Relaxed point defects in CuAl2PS2 (I-4m2)

Each is one defect in a periodic cell, named by the atoms that it adds and removes. Nearby atoms may have rearranged, and its site needn't be the most stable one. Unless it was free, the lattice is the bulk crystal's, which may come from another functional.

One interstitial P atom (Al18Cu9P10S18, charge +2, atomic moments summing to 0.6 μB), loosely relaxed in r2SCAN:
55
Lattice="11.3361 0 0 0 11.3361 0 5.668 5.668 8.0192" pbc="T T T"
Cu 3.678 7.602 0.053
Cu 7.317 7.583 0.078
Cu 0.512 7.582 0.392
P 9.55 7.556 0.681
S 3.761 1.916 1.317
S 7.517 1.914 1.337
S 11.347 1.916 1.338
S 11.478 5.533 1.343
S 7.44 5.583 1.307
S 3.76 5.667 1.31
S 3.754 9.495 1.306
S 7.41 9.57 1.288
S 11.482 9.624 1.312
Al 9.441 5.662 2.539
Al 9.432 9.463 2.494
Al 1.909 1.908 2.632
Al 5.623 1.912 2.626
Al 9.431 1.898 2.608
Al 5.58 9.477 2.648
Al 1.978 5.655 2.703
Al 5.588 5.684 2.652
Al 1.969 9.495 2.691
P 9.459 7.577 3.908
P 9.438 11.323 3.942
P 5.655 3.795 4.023
P 9.432 3.799 3.96
P 5.651 7.584 4.004
P 13.259 7.581 4.026
P 5.655 11.368 4.028
P 13.23 3.771 4.057
P 13.217 11.381 4.059
Al 7.578 7.568 5.326
Al 11.324 7.559 5.342
Al 7.563 3.825 5.364
Al 11.294 3.812 5.379
Al 15.115 3.946 5.373
Al 15.128 7.578 5.426
Al 15.111 11.221 5.375
Al 7.573 11.299 5.354
Al 11.287 11.317 5.38
S 7.606 5.701 6.649
S 7.545 13.224 6.627
S 14.864 13.253 6.611
S 11.306 5.692 6.667
S 7.609 9.43 6.651
S 11.314 9.428 6.66
S 11.199 13.232 6.685
S 15.124 5.716 6.765
S 15.128 9.441 6.758
Cu 9.473 5.74 8.014
Cu 5.778 5.806 7.971
Cu 13.192 5.777 7.981
Cu 5.769 9.416 7.975
Cu 13.202 9.43 7.984
Cu 9.488 9.481 8.011

One interstitial Al atom (Al19Cu9P9S18, charge +3), loosely relaxed in r2SCAN:
55
Lattice="11.3361 0 0 0 11.3361 0 5.668 5.668 8.0192" pbc="T T T"
Cu 0.059 0.055 0.023
Cu 3.789 0.053 0.023
Cu 0.054 3.77 0.011
Cu 3.789 3.771 0.015
Cu 3.806 7.579 0.021
S 3.749 1.892 1.336
S 11.323 1.893 1.329
S 3.724 5.652 1.29
S 11.36 5.657 1.272
S 3.726 9.456 1.291
S 11.361 9.453 1.278
S 7.536 1.899 1.362
S 7.54 5.591 1.358
S 7.537 9.47 1.386
Al 7.547 7.534 2.515
Al 1.868 1.881 2.637
Al 5.619 1.878 2.626
Al 9.46 1.878 2.628
Al 5.496 5.508 2.64
Al 9.598 5.503 2.632
Al 1.871 5.629 2.628
Al 1.873 9.477 2.626
Al 9.598 9.586 2.641
Al 5.49 9.576 2.654
P 5.679 7.539 3.943
P 9.414 7.544 3.929
P 13.225 3.766 4.026
P 13.219 7.556 3.97
P 13.223 11.338 4.03
P 5.656 3.725 4.056
P 9.445 3.725 4.057
P 5.658 11.371 4.06
P 9.447 11.372 4.062
Al 11.399 7.545 5.421
Al 15.021 7.543 5.442
Al 7.551 11.335 5.426
Al 11.35 11.342 5.411
Al 15.092 11.34 5.411
Al 7.55 15.087 5.425
Al 11.349 15.091 5.405
Al 15.092 15.084 5.41
Al 7.547 7.537 5.494
S 7.562 5.643 6.706
S 11.283 5.669 6.686
S 15.176 5.659 6.688
S 7.563 9.431 6.698
S 11.288 9.423 6.684
S 15.164 9.428 6.689
S 7.576 13.209 6.721
S 11.327 13.218 6.729
S 15.138 13.21 6.731
Cu 13.248 6.072 7.718
Cu 13.245 9.258 7.839
Cu 13.247 13.303 7.925
Cu 5.72 13.25 8.015

One interstitial Al atom (Al19Cu9P9S18, charge +2, atomic moments summing to 0.4 μB), relaxed in r2SCAN:
55
Lattice="11.3361 0 0 0 11.3361 0 5.668 5.668 8.0192" pbc="T T T"
Cu 0.07 0.05 0.016
Cu 3.806 0.042 0.042
Cu 0.064 3.777 0
Cu 3.798 3.782 0.005
Cu 0.03 7.579 0.009
Cu 3.783 7.569 0.012
S 7.476 9.59 1.24
S 3.755 1.898 1.339
S 11.331 1.897 1.33
S 3.723 5.649 1.307
S 7.542 5.604 1.349
S 11.353 5.651 1.291
S 3.686 9.443 1.294
S 11.311 9.458 1.287
S 7.556 1.932 1.359
Al 7.562 7.618 2.458
Al 1.873 1.88 2.642
Al 5.638 1.902 2.622
Al 9.466 1.885 2.636
Al 5.519 5.553 2.646
Al 13.203 5.634 2.646
Al 13.168 9.447 2.632
Al 9.513 9.524 2.642
Al 5.5 9.59 2.603
Al 9.585 5.553 2.667
P 5.692 7.578 3.931
P 13.227 3.761 4.038
P 9.467 7.547 3.974
P 13.217 7.545 3.998
P 13.21 11.325 4.019
P 5.65 11.381 4.036
P 9.43 11.354 4.036
P 9.461 3.737 4.064
P 5.664 3.75 4.054
Al 7.577 7.537 5.447
Al 15.058 7.538 5.405
Al 7.543 11.331 5.409
Al 11.33 11.303 5.397
Al 15.086 11.335 5.395
Al 7.561 15.105 5.429
Al 11.355 15.082 5.432
Al 15.101 15.096 5.416
Al 11.39 7.47 5.46
S 7.585 5.66 6.713
S 15.178 5.668 6.69
S 7.571 9.43 6.685
S 11.306 9.406 6.687
S 15.175 9.43 6.673
S 7.551 13.209 6.71
S 11.305 13.181 6.717
S 15.123 13.206 6.722
S 11.34 5.612 6.759
Cu 13.263 9.288 7.837
Cu 13.281 5.928 7.863
Cu 13.224 13.285 7.94

S in place of one Cu atom (Al18Cu8P9S19, charge +1), loosely relaxed in r2SCAN:
54
Lattice="11.3361 0 0 0 11.3361 0 5.668 5.668 8.0192" pbc="T T T"
S 11.299 11.181 0.776
S 3.781 1.893 1.278
S 7.55 1.89 1.284
S 3.769 5.68 1.294
S 7.552 5.681 1.305
S 11.315 5.655 1.34
S 3.773 9.472 1.279
S 7.55 9.471 1.288
S 11.328 2.095 1.363
S 11.326 9.131 1.53
Al 1.944 1.899 2.617
Al 5.665 1.9 2.592
Al 9.382 1.897 2.636
Al 1.916 5.662 2.622
Al 5.66 5.684 2.601
Al 9.402 5.664 2.647
Al 5.66 9.471 2.588
Al 1.988 9.42 2.678
Al 9.334 9.423 2.693
P 5.669 3.788 3.965
P 9.44 3.769 4.01
P 13.232 3.776 3.99
P 9.426 7.547 4.033
P 13.242 7.535 4.016
P 5.672 7.59 3.961
P 9.448 11.34 4.008
P 13.222 11.344 3.987
P 5.672 11.355 3.982
Al 3.789 3.8 5.351
Al 7.542 3.794 5.364
Al 7.533 7.549 5.372
Al 11.337 7.546 5.386
Al 3.798 7.557 5.353
Al 7.546 11.35 5.382
Al 11.34 11.325 5.392
Al 15.118 11.355 5.361
Al 11.339 15.095 5.376
S 7.619 5.678 6.604
S 15.062 5.687 6.598
S 11.345 5.647 6.682
S 7.569 9.448 6.674
S 11.347 9.432 6.681
S 15.099 9.462 6.654
S 7.559 13.238 6.688
S 11.347 13.213 6.684
S 15.112 13.239 6.669
Cu 9.456 5.711 7.93
Cu 13.265 5.707 7.94
Cu 5.672 9.569 7.936
Cu 9.483 9.487 7.996
Cu 13.259 9.484 8.009
Cu 5.674 13.155 7.986
Cu 9.479 13.265 8.001
Cu 13.259 13.259 8.009

S in place of one Al atom (Al17Cu9P9S19, charge +1), loosely relaxed in r2SCAN:
54
Lattice="11.3361 0 0 0 11.3361 0 5.668 5.668 8.0192" pbc="T T T"
Cu 3.858 3.727 0.048
Cu 3.86 7.624 0.027
Cu 7.553 7.633 0.022
Cu 3.78 11.344 0.043
Cu 7.594 3.73 0.072
S 11.322 1.923 1.236
S 3.765 5.66 1.314
S 7.567 5.67 1.312
S 11.33 5.676 1.306
S 11.316 9.43 1.253
S 3.727 1.847 1.371
S 7.548 1.832 1.353
S 3.724 9.46 1.376
S 7.547 9.472 1.357
Al 5.648 1.878 2.639
Al 9.471 1.965 2.556
Al 13.146 1.957 2.59
Al 1.877 5.672 2.617
Al 5.669 5.661 2.612
Al 9.45 5.68 2.621
Al 9.472 9.376 2.581
Al 13.14 9.365 2.607
Al 5.648 9.45 2.655
P 13.105 11.341 3.932
P 9.484 11.355 3.869
P 5.663 3.771 3.997
P 9.455 3.79 3.997
P 13.215 3.794 4.012
P 13.203 7.538 4.034
P 5.664 7.552 4.001
P 9.474 7.557 4.024
P 5.649 11.338 4.041
S 11.278 11.344 5.074
Al 11.329 3.832 5.406
Al 7.563 7.542 5.373
Al 15.109 7.543 5.385
Al 7.592 11.329 5.41
Al 15.046 11.327 5.431
Al 7.559 15.122 5.37
Al 15.11 15.113 5.381
Al 11.335 7.487 5.467
S 7.571 5.658 6.689
S 15.111 5.655 6.691
S 7.613 9.431 6.68
S 15.101 9.433 6.691
S 7.598 13.227 6.675
S 15.101 13.222 6.691
S 11.319 5.624 6.771
S 11.386 9.144 6.915
S 11.359 13.482 6.851
Cu 5.719 9.523 7.948
Cu 5.699 5.698 7.98
Cu 13.261 5.674 8.013
Cu 5.715 13.221 7.965

P in place of one Cu atom (Al18Cu8P10S18, charge +2), loosely relaxed in r2SCAN:
54
Lattice="11.3361 0 0 0 11.3361 0 5.668 5.668 8.0192" pbc="T T T"
Cu 0.033 7.567 0.012
Cu 3.842 7.585 0.004
P 11.19 11.196 0.007
Cu 3.79 11.352 0.054
S 11.337 1.818 1.193
S 3.789 1.916 1.295
S 7.537 1.914 1.288
S 11.292 5.624 1.299
S 3.76 5.682 1.32
S 7.548 5.696 1.307
S 3.835 9.436 1.334
S 7.634 9.474 1.31
S 11.464 9.274 1.507
Al 5.671 1.909 2.617
Al 1.866 5.661 2.586
Al 5.661 5.7 2.595
Al 9.411 5.651 2.617
Al 5.74 9.492 2.607
Al 1.962 13.18 2.619
Al 9.352 13.182 2.635
Al 2.039 9.428 2.725
Al 9.437 9.401 2.708
P 13.16 3.756 3.947
P 5.651 3.815 3.99
P 9.42 3.759 4.009
P 13.188 7.525 4.003
P 5.676 7.597 3.978
P 9.484 11.323 4.024
P 13.266 11.346 4.036
P 5.705 11.372 4.007
P 9.42 7.501 4.065
Al 15.061 3.77 5.301
Al 3.755 7.7 5.285
Al 11.327 7.538 5.425
Al 7.508 7.629 5.398
Al 7.578 11.339 5.398
Al 11.369 11.331 5.419
Al 3.825 11.406 5.407
Al 7.508 15.02 5.382
Al 11.313 15.084 5.398
S 14.924 5.788 6.493
S 11.287 5.63 6.714
S 11.35 9.43 6.694
S 7.584 9.457 6.719
S 15.104 9.498 6.676
S 7.581 13.205 6.727
S 11.363 13.218 6.706
S 15.142 13.302 6.701
S 7.474 5.664 6.834
Cu 13.23 5.705 8.002
Cu 5.683 9.46 7.96
Cu 9.507 9.507 8.017
Cu 13.255 9.51 8.009
Cu 13.274 13.274 8.016

P in place of one Cu atom (Al18Cu8P10S18, charge +1, atomic moments summing to 0.6 μB), loosely relaxed in r2SCAN:
54
Lattice="11.3361 0 0 0 11.3361 0 5.668 5.668 8.0192" pbc="T T T"
Cu 0.056 7.57 0.006
P 10.607 11.181 0.533
S 3.791 1.884 1.287
S 7.545 1.915 1.302
S 11.294 1.858 1.31
S 11.319 5.628 1.293
S 3.78 5.672 1.293
S 7.562 5.686 1.296
S 3.855 9.463 1.306
S 7.6 9.463 1.294
S 11.455 9.287 1.51
Al 5.668 1.903 2.61
Al 1.896 5.649 2.577
Al 5.67 5.688 2.591
Al 9.432 5.671 2.615
Al 5.734 9.482 2.608
Al 1.964 13.172 2.614
Al 2.074 9.438 2.694
Al 9.426 9.465 2.675
Al 9.362 13.223 2.676
P 13.196 3.745 3.945
P 5.678 3.799 3.975
P 9.421 3.793 4.013
P 9.444 7.547 4.013
P 13.24 7.53 3.974
P 5.712 7.587 3.962
P 9.469 11.346 4.049
P 13.276 11.336 4.038
P 5.707 11.365 4.009
Al 3.767 3.77 5.299
Al 3.806 7.653 5.284
Al 7.561 7.524 5.404
Al 11.347 7.541 5.371
Al 7.571 11.333 5.422
Al 11.369 11.328 5.413
Al 3.834 11.384 5.41
Al 7.535 15.14 5.414
Al 11.323 15.1 5.372
S 14.919 5.748 6.494
S 11.31 5.648 6.675
S 7.497 5.669 6.721
S 7.587 9.423 6.697
S 11.365 9.421 6.676
S 15.124 9.466 6.671
S 7.587 13.234 6.702
S 11.37 13.226 6.687
S 15.153 13.287 6.695
Cu 9.422 5.699 7.953
Cu 13.212 5.714 8.004
Cu 5.706 9.448 7.969
Cu 9.506 9.476 8
Cu 13.268 9.496 8
Cu 9.509 13.263 8.011
Cu 13.278 13.262 8.003

P in place of one Al atom (Al17Cu9P10S18, charge +1, atomic moments summing to 0.7 μB), loosely relaxed in r2SCAN:
54
Lattice="11.3361 0 0 0 11.3361 0 5.668 5.668 8.0192" pbc="T T T"
Cu 3.854 3.728 0.029
Cu 7.587 3.748 0.029
Cu 3.788 11.326 0.013
S 7.54 1.836 1.338
S 11.32 1.912 1.275
S 3.776 5.66 1.299
S 7.541 5.668 1.299
S 11.324 5.688 1.303
S 11.316 9.467 1.299
S 3.747 1.834 1.354
S 3.741 9.435 1.359
S 7.553 9.439 1.351
Al 1.837 1.933 2.597
Al 5.654 1.876 2.639
Al 9.454 1.944 2.577
Al 1.883 5.687 2.596
Al 5.66 5.664 2.614
Al 9.433 5.696 2.6
Al 5.654 9.439 2.647
Al 9.473 9.427 2.631
Al 13.159 9.411 2.635
P 5.663 3.776 3.994
P 9.422 3.801 3.978
P 13.237 3.798 3.985
P 5.665 7.549 4.007
P 13.216 7.547 4.025
P 9.453 7.562 4.022
P 5.662 11.329 4.034
P 9.505 11.396 4.015
P 13.141 11.374 4.037
Al 11.326 3.829 5.314
P 11.313 11.407 5.319
Al 7.552 7.545 5.39
Al 11.332 7.468 5.424
Al 15.115 7.541 5.391
Al 7.56 11.338 5.44
Al 15.099 11.335 5.447
Al 7.544 15.123 5.38
Al 15.117 15.121 5.381
S 11.337 13.228 6.602
S 11.326 5.593 6.732
S 7.563 5.658 6.694
S 15.109 5.654 6.695
S 7.593 9.433 6.697
S 15.112 9.43 6.698
S 7.578 13.24 6.699
S 15.1 13.238 6.701
S 11.365 9.241 6.819
Cu 5.692 5.708 7.989
Cu 5.713 9.511 7.981
Cu 5.699 13.264 8.003
Cu 9.54 13.265 7.991
Cu 13.2 13.261 7.991
Cu 13.253 16.992 8.013

Cu in place of one S atom (Al18Cu10P9S17, charge -1), loosely relaxed in r2SCAN:
54
Lattice="11.3361 0 0 0 11.3361 0 5.668 5.668 8.0192" pbc="T T T"
Cu 7.552 0.027 -0.001
Cu 3.871 3.825 0.01
Cu 7.517 3.815 0.017
Cu 3.842 7.586 0.012
Cu 7.562 7.591 0.015
Cu 11.364 7.579 0.044
Cu 11.283 1.955 1.164
S 3.973 1.895 1.268
S 7.403 1.892 1.298
S 3.783 9.445 1.349
S 3.789 5.676 1.354
S 7.536 5.676 1.35
S 11.307 5.667 1.38
S 11.313 9.434 1.391
S 7.531 9.451 1.35
Al 1.95 1.827 2.276
Al 9.375 1.912 2.453
Al 1.899 5.614 2.662
Al 9.405 5.631 2.69
Al 5.666 5.658 2.675
Al 1.902 9.455 2.668
Al 5.659 9.461 2.668
Al 9.405 9.48 2.684
Al 5.683 13.227 2.697
P 13.257 3.668 3.926
P 9.386 3.727 4.014
P 13.25 7.535 4.02
P 9.424 7.561 4.038
P 9.4 11.394 4.001
P 13.247 11.39 3.954
P 5.668 3.786 4.075
P 5.669 7.565 4.058
P 5.669 11.333 4.076
Al 11.334 11.356 5.307
Al 11.344 15.063 5.285
Al 11.34 7.529 5.384
Al 15.113 7.535 5.438
Al 7.581 11.341 5.431
Al 15.076 11.341 5.399
Al 7.576 15.119 5.441
Al 15.072 15.091 5.398
Al 7.556 7.546 5.46
S 11.362 5.601 6.626
S 11.345 9.46 6.622
S 15.119 5.65 6.747
S 7.601 9.445 6.744
S 15.075 9.438 6.73
S 11.345 13.213 6.664
S 15.108 13.211 6.732
S 7.599 5.665 6.754
S 7.564 13.221 6.751
Cu 5.667 9.711 7.863
Cu 9.541 5.685 8.014
Cu 5.714 16.839 7.998

Cu in place of one S atom (Al18Cu10P9S17, charge -3), loosely relaxed in r2SCAN:
54
Lattice="11.3361 0 0 0 11.3361 0 5.668 5.668 8.0192" pbc="T T T"
Cu 7.497 3.905 0.049
Cu 3.859 7.575 0.014
Cu 7.569 7.577 0.007
Cu 3.891 11.279 0.044
Cu 7.483 11.279 0.041
Cu 3.89 3.899 0.051
Cu 11.386 1.905 0.34
S 3.884 1.892 1.213
S 7.475 1.892 1.199
S 3.786 5.723 1.442
S 7.508 5.731 1.446
S 3.784 9.392 1.416
S 7.5 9.382 1.425
S 11.297 5.823 1.529
S 11.299 9.355 1.478
Al 1.706 1.916 2.072
Al 9.678 1.895 2.08
Al 5.689 1.878 2.542
Al 5.647 5.732 2.791
Al 9.374 5.75 2.828
Al 13.242 5.766 2.809
Al 5.64 9.368 2.773
Al 9.378 9.368 2.792
Al 13.235 9.36 2.778
P 9.467 3.64 3.833
P 13.215 3.658 3.822
P 13.211 11.448 3.826
P 9.47 11.453 3.842
P 5.678 3.722 3.992
P 5.684 11.367 3.99
P 5.64 7.56 4.241
P 9.241 7.577 4.299
P 13.37 7.578 4.267
Al 11.34 3.723 5.237
Al 7.64 11.416 5.29
Al 11.342 11.37 5.251
Al 15.051 11.41 5.271
Al 7.645 14.988 5.278
Al 15.041 14.978 5.262
Al 11.32 7.549 5.364
Al 7.11 7.533 6.144
Al 15.66 7.515 6.26
S 11.332 5.563 6.604
S 11.336 9.525 6.624
S 11.346 13.217 6.637
S 14.982 5.33 6.723
S 7.675 5.37 6.726
S 7.591 13.205 6.692
S 15.098 13.196 6.677
S 7.633 9.707 6.768
S 15.038 9.73 6.766
Cu 5.679 10.103 7.815
Cu 5.674 16.464 7.758
Cu 5.706 13.258 8.007

Cu in place of one S atom (Al18Cu10P9S17, charge -2, atomic moments summing to 0.4 μB), loosely relaxed in r2SCAN:
54
Lattice="11.3361 0 0 0 11.3361 0 5.668 5.668 8.0192" pbc="T T T"
Cu 3.859 3.877 0.045
Cu 7.518 3.879 0.043
Cu 3.841 7.573 0.015
Cu 7.58 7.572 0.004
Cu 3.866 11.3 0.039
Cu 7.504 11.291 0.044
Cu 11.345 1.936 0.331
S 3.803 1.891 1.236
S 7.538 1.889 1.224
S 3.764 5.71 1.419
S 7.539 5.712 1.419
S 3.767 9.404 1.393
S 7.532 9.393 1.396
S 11.307 5.829 1.54
S 11.311 9.366 1.472
Al 1.657 1.907 2.218
Al 9.697 1.902 2.239
Al 5.68 1.875 2.523
Al 5.653 5.695 2.718
Al 5.65 9.394 2.702
Al 9.379 5.748 2.823
Al 13.251 5.762 2.813
Al 9.392 9.374 2.778
Al 13.243 9.364 2.772
P 9.474 3.669 3.889
P 13.202 3.677 3.87
P 9.478 11.428 3.89
P 13.197 11.426 3.871
P 5.676 3.721 3.972
P 5.678 11.359 3.971
P 5.659 7.554 4.119
P 9.259 7.582 4.292
P 13.391 7.58 4.279
Al 7.614 11.404 5.303
Al 11.34 11.352 5.31
Al 15.07 11.401 5.287
Al 7.62 14.991 5.291
Al 15.063 14.985 5.277
Al 11.339 15.076 5.3
Al 11.331 7.55 5.393
Al 7.161 7.525 5.941
Al 4.25 7.512 6.009
S 11.335 5.589 6.648
S 7.654 5.403 6.705
S 15.008 5.374 6.713
S 11.335 9.5 6.667
S 7.578 13.2 6.695
S 11.345 13.215 6.666
S 15.11 13.195 6.681
S 7.602 9.658 6.757
S 15.069 9.673 6.76
Cu 5.679 10.091 7.85
Cu 5.674 16.537 7.797
Cu 5.703 13.262 8.017

Cu in place of one P atom (Al18Cu10P8S18, charge +2), loosely relaxed in r2SCAN:
54
Lattice="11.3361 0 0 0 11.3361 0 5.668 5.668 8.0192" pbc="T T T"
Cu 7.633 0.026 0.018
Cu 7.609 3.777 0.021
Cu 11.271 0.046 0.064
Cu 11.263 3.804 0.07
Cu 3.813 7.581 0.1
S 3.761 1.895 1.346
S 7.571 1.885 1.332
S 3.729 5.6 1.304
S 7.555 5.687 1.34
S 11.267 5.69 1.305
S 7.547 9.416 1.329
S 11.26 9.446 1.299
S 3.733 9.524 1.291
S 11.31 1.899 1.352
Al 5.684 1.885 2.617
Al 13.197 1.884 2.647
Al 13.137 5.586 2.588
Al 5.673 5.678 2.61
Al 5.669 9.436 2.608
Al 9.419 9.471 2.646
Al 13.134 9.523 2.577
Al 9.423 5.633 2.65
Al 9.438 13.215 2.661
Cu 4.149 7.558 2.839
P 13.259 7.558 3.874
P 5.684 3.805 4.016
P 9.449 3.771 4.041
P 13.221 3.766 4.027
P 9.492 7.555 4.017
P 5.685 11.308 4.018
P 9.449 11.329 4.044
P 13.217 11.338 4.024
Al 3.799 7.54 5.322
Al 11.422 7.543 5.391
Al 7.566 11.349 5.405
Al 11.339 11.345 5.415
Al 15.119 11.32 5.379
Al 7.567 15.073 5.401
Al 11.338 15.086 5.415
Al 15.121 15.097 5.383
Al 8.104 7.55 5.839
S 15.131 5.688 6.638
S 15.137 9.391 6.63
S 7.458 5.63 6.745
S 11.381 5.665 6.697
S 11.388 9.421 6.689
S 7.568 13.21 6.728
S 11.333 13.213 6.738
S 15.125 13.206 6.675
S 7.463 9.464 6.758
Cu 9.434 5.824 7.873
Cu 9.464 9.359 7.89
Cu 13.286 13.243 7.999
Cu 5.685 13.264 7.99

Cu in place of one P atom (Al18Cu10P8S18, charge -2), loosely relaxed in r2SCAN:
54
Lattice="11.3361 0 0 0 11.3361 0 5.668 5.668 8.0192" pbc="T T T"
Cu 3.859 3.722 0.003
Cu 11.325 3.873 0.027
Cu 0.066 11.326 0.015
S 3.608 5.629 1.197
S 7.725 9.465 1.212
S 3.759 1.844 1.324
S 7.534 1.893 1.333
S 11.33 1.898 1.319
S 7.508 5.648 1.281
S 11.263 5.722 1.383
S 3.882 9.414 1.383
S 11.433 9.429 1.374
Al 5.48 5.825 2.504
Al 1.883 1.865 2.633
Al 9.437 1.907 2.62
Al 9.337 5.737 2.644
Al 9.512 9.439 2.628
Al 13.191 5.694 2.65
Al 6.007 9.187 2.662
Al 2.001 9.38 2.673
Al 5.649 13.19 2.658
P 5.633 3.819 3.906
P 5.718 11.247 3.947
P 9.414 3.807 3.996
P 13.222 3.764 4.009
Cu 5.569 7.463 3.998
P 13.267 11.31 4.023
P 9.468 11.358 4.01
P 13.279 7.53 4.101
P 9.354 7.609 4.066
Al 7.482 3.889 5.339
Al 11.306 7.533 5.346
Al 7.285 7.889 5.347
Al 3.855 11.22 5.378
Al 11.359 11.324 5.39
Al 7.548 11.398 5.387
Al 3.81 15.078 5.371
Al 11.315 15.113 5.376
Al 3.948 7.366 5.511
S 7.528 5.77 6.632
S 15.17 13.148 6.633
S 7.545 13.322 6.637
S 11.288 5.648 6.692
S 11.339 9.417 6.673
S 15.097 9.39 6.739
S 11.346 13.222 6.687
S 15.08 5.498 6.821
S 7.577 9.606 6.798
Cu 13.169 5.747 8.005
Cu 13.235 9.461 8.014
Cu 13.318 13.211 7.987
Cu 5.71 13.262 8.016
Cu 9.44 13.286 8.002
Cu 9.381 16.939 8.018

Cu in place of one P atom (Al18Cu10P8S18, charge +1, atomic moments summing to 0.5 μB), loosely relaxed in r2SCAN:
54
Lattice="11.3361 0 0 0 11.3361 0 5.668 5.668 8.0192" pbc="T T T"
Cu 0.027 7.586 0.014
Cu 3.795 7.574 0.048
Cu 11.332 3.856 0.062
Cu 11.347 11.326 0.07
S 3.783 1.881 1.343
S 7.572 1.883 1.319
S 11.327 1.896 1.336
S 3.695 5.597 1.282
S 7.557 5.675 1.294
S 7.554 9.425 1.297
S 3.714 9.493 1.304
S 11.27 5.71 1.378
S 11.276 9.415 1.373
Al 5.663 5.678 2.538
Al 1.876 1.881 2.634
Al 5.694 1.881 2.619
Al 9.449 1.879 2.642
Al 5.681 9.432 2.567
Al 13.153 5.643 2.653
Al 9.39 5.685 2.68
Al 9.398 9.431 2.675
Al 13.15 9.469 2.658
Cu 4.146 7.561 2.807
P 5.688 3.822 3.99
P 9.448 3.77 4.026
P 13.231 3.762 4.024
P 13.366 7.559 4.011
P 5.689 11.29 4.009
P 9.446 11.333 4.036
P 13.229 11.345 4.035
P 9.291 7.566 4.091
Al 11.327 7.532 5.382
Al 4.239 7.56 5.356
Al 7.564 11.336 5.419
Al 11.336 11.337 5.407
Al 15.133 11.315 5.398
Al 7.562 15.104 5.402
Al 11.338 15.096 5.399
Al 15.136 15.122 5.383
Al 7.318 7.565 5.545
S 11.379 5.655 6.697
S 15.178 5.674 6.664
S 11.378 9.416 6.675
S 15.163 9.421 6.669
S 7.545 13.223 6.708
S 11.33 13.218 6.719
S 15.155 13.221 6.666
S 7.533 5.62 6.76
S 7.537 9.482 6.773
Cu 9.478 5.752 7.942
Cu 9.508 9.388 7.943
Cu 13.321 5.706 7.999
Cu 13.275 9.434 8.001
Cu 13.293 13.243 7.97

Cu in place of one P atom (Al18Cu10P8S18, charge -1, atomic moments summing to 0.4 μB), loosely relaxed in r2SCAN:
54
Lattice="11.3361 0 0 0 11.3361 0 5.668 5.668 8.0192" pbc="T T T"
Cu 7.509 0.058 0.003
Cu 11.35 3.881 0.072
Cu 11.378 11.318 0.062
S 3.664 5.64 1.195
S 7.584 5.657 1.221
S 7.661 9.438 1.226
S 3.763 1.855 1.331
S 7.533 1.884 1.343
S 11.333 1.901 1.333
S 3.814 9.411 1.313
S 11.307 5.744 1.401
S 11.387 9.411 1.395
Al 5.606 5.84 2.386
Al 5.829 9.174 2.536
Al 1.887 1.88 2.641
Al 9.438 1.898 2.628
Al 9.379 5.725 2.647
Al 9.46 9.428 2.642
Al 1.903 5.708 2.658
Al 1.965 9.396 2.672
Al 5.65 13.198 2.66
P 5.658 3.883 3.897
P 5.699 11.202 3.932
P 9.426 3.801 3.997
P 13.241 3.785 4.009
Cu 5.547 7.436 4.004
P 9.456 11.344 4.01
P 13.26 11.318 4.02
P 9.311 7.59 4.08
P 13.334 7.551 4.111
Al 7.501 3.855 5.339
Al 11.312 7.534 5.347
Al 3.824 3.797 5.361
Al 3.843 11.263 5.374
Al 7.537 11.349 5.372
Al 11.352 11.322 5.383
Al 11.33 15.117 5.37
Al 7.283 7.717 5.476
Al 15.29 7.491 5.625
S 15.192 13.197 6.61
S 7.526 13.277 6.616
S 7.525 5.703 6.701
S 11.304 5.654 6.687
S 11.331 9.416 6.668
S 11.349 13.222 6.672
S 15.091 5.555 6.825
S 7.554 9.548 6.786
S 15.106 9.465 6.794
Cu 13.328 13.234 7.938
Cu 9.507 9.396 8.012
Cu 13.198 9.419 8.015
Cu 5.713 13.267 8.015
Cu 9.432 13.261 7.954
Cu 9.418 16.974 8.017

Cu in place of one P atom (Al18Cu10P8S18, charge -3, atomic moments summing to 0.4 μB), loosely relaxed in r2SCAN:
54
Lattice="11.3361 0 0 0 11.3361 0 5.668 5.668 8.0192" pbc="T T T"
Cu 0.032 7.572 0.001
Cu 3.773 7.585 0.028
Cu 7.63 7.576 0.017
Cu 11.35 11.269 0.036
S 3.729 9.526 1.229
S 7.575 9.493 1.248
S 3.754 1.902 1.301
S 7.525 1.893 1.314
S 11.324 1.88 1.317
S 3.739 5.626 1.259
S 7.578 5.629 1.261
S 11.337 5.692 1.395
S 11.334 9.399 1.394
Al 1.886 1.885 2.622
Al 5.643 1.899 2.64
Al 9.427 1.882 2.612
Al 9.39 5.712 2.629
Al 1.953 9.387 2.648
Al 5.673 9.355 2.614
Al 9.384 9.392 2.624
Al 1.951 5.718 2.653
Al 5.702 5.796 2.661
P 5.66 3.778 3.94
Cu 5.426 7.589 3.859
P 5.671 11.343 3.93
P 9.426 3.779 3.995
P 13.235 3.782 4.01
P 9.435 11.322 3.991
P 13.239 11.322 4.004
P 9.27 7.559 4.061
P 13.288 7.557 4.108
Al 7.1 7.528 5.257
Al 11.267 7.551 5.276
Al 3.828 11.274 5.369
Al 7.507 11.294 5.358
Al 11.331 11.324 5.376
Al 3.819 15.126 5.382
Al 7.499 15.097 5.365
Al 11.325 15.105 5.374
Al 3.989 7.545 5.501
S 11.29 5.675 6.646
S 15.137 13.198 6.649
S 7.495 5.631 6.662
S 7.519 9.431 6.659
S 11.295 9.417 6.65
S 7.548 13.194 6.655
S 11.332 13.213 6.687
S 15.075 5.58 6.783
S 15.067 9.491 6.785
Cu 9.385 5.743 7.928
Cu 9.403 9.482 7.94
Cu 13.171 5.714 7.984
Cu 13.163 9.45 7.991
Cu 5.698 9.561 8.014
